Computed properties of In2WBr6 (Fm-3m)

In2WBr6 was built from Tl2WBr6 (Fm-3m; itself a constructed crystal) by replacing Tl by In.

Our DFT code relaxed the cell in r2SCAN, with our DFT code's soft PAW datasets, plane waves to 500 eV, Gaussian smearing of 0.1 eV. A copy was also relaxed with the hybrid HSE06 (our DFT code) and PBEsol (GPAW).

Computing times, on virtual CPUs of a shared AMD EPYC server
Method | k-points | One run
r2SCAN (our DFT code) | 5×5×5 | 20 s on 1 CPU
r2SCAN (VASP) | 5×5×5 | not given
PBEsol (GPAW) | 5×5×5 | not given
SCAN (VASP) | 5×5×5 | not given
HSE06 (our DFT code) | 5×5×5 | 36 s on 4 CPUs
One run is the wall time to compute the 9-atom cell from scratch, at fixed geometry with those k-points, plus any analysis of its bands, orbitals and charges, which differs between methods.

A machine-learned potential finds that this structure, once disturbed, distorts and gains at least 23 meV per atom. The formation energy's elemental references include the Br2 molecule. HSE06 tends to make a metal's bands too wide and its moments too large, so a GGA is often nearer to measurement. The density of states is a broadened average over interpolated bands, and can be 20% or more from the value at the Fermi level itself.

The crystal is cubic (Fm-3m). Its primitive cell in extended XYZ format, in Å:
9
Lattice="-3.6476 2.1059 5.9564 0 -4.2118 5.9564 3.6476 2.1059 5.9564" pbc="T T T"
Br -1.871 1.08 7.407
Br 1.871 -1.08 10.462
Br 0 -2.16 7.407
Br 0 2.16 10.462
Br 1.871 1.08 7.407
Br -1.871 -1.08 10.462
W 0 0 0
In 0 0 4.467
In 0 0 13.402

Property | Method and value
Formation energy (eV/atom) | r2SCAN gives −0.710, HSE06 gives −0.550, PBEsol gives −0.627
Volume per atom (Å³) | r2SCAN gives 30.50, HSE06 gives 31.12, PBEsol gives 28.43
Density of states at E_F (states/eV per atom) | r2SCAN gives 1.10, HSE06 gives 1.01, PBEsol gives 0.95
Highest phonon at Γ (cm⁻¹) | HSE06 gives 313, PBEsol gives 226

It has no band gap in r2SCAN, and the states at the Fermi level are mainly W d. It has none in HSE06 either. The hybrid HSE12s in our DFT code has no result, as its electronic state failed the program's own checks. The hybrid HSE12s in the program VASP has no result, as it failed a test of convergence.

At 0 K, PBEsol finds it unstable, with imaginary vibration at the zone centre (down to 32i cm⁻¹).